Relaxed structures: Ca2NH

Shear strain was applied to Ca2NH between [11-20] and [1-100]. The strain is the decrease of the right angle between them, in hundredths of a radian. Indices refer to the conventional cell of the ordered crystal (P-3m1). Only the atoms relaxed in the strained cells.

Ca2NH (P-3m1), relaxed in PBE (GPAW):
{"group": "P-3m1", "cell": {"a": 3.514, "c": 6.178}, "sites": [["Ca", "2d", "1/3", "2/3", 0.7075], ["H", "1a", 0, 0, 0], ["N", "1b", 0, 0, 0.5]]}

Ca2NH (P-3m1), +1.5% shear strain between [11-20] and [1-100], relaxed in PBE (GPAW):
{"group": "P-1", "cell": {"a": 3.491, "b": 3.514, "c": 6.178, "alpha": 90.0, "beta": 90.0, "gamma": 119.35}, "sites": [["Ca", "2i", 0.3334, 0.667, 0.2925], ["H", "1a", 0, 0, 0], ["N", "1b", 0, 0, 0.5]]}

Ca2NH (P-3m1), +3% shear strain between [11-20] and [1-100], relaxed in PBE (GPAW):
{"group": "P-1", "cell": {"a": 3.469, "b": 3.515, "c": 6.178, "alpha": 90.0, "beta": 90.0, "gamma": 118.71}, "sites": [["Ca", "2i", 0.3337, 0.6674, 0.2925], ["H", "1a", 0, 0, 0], ["N", "1b", 0, 0, 0.5]]}

Ca2NH (P-3m1), +4.5% shear strain between [11-20] and [1-100], relaxed in PBE (GPAW):
{"group": "P-1", "cell": {"a": 3.446, "b": 3.515, "c": 6.178, "alpha": 90.0, "beta": 90.0, "gamma": 118.05}, "sites": [["Ca", "2i", 0.3343, 0.668, 0.2924], ["H", "1a", 0, 0, 0], ["N", "1b", 0, 0, 0.5]]}
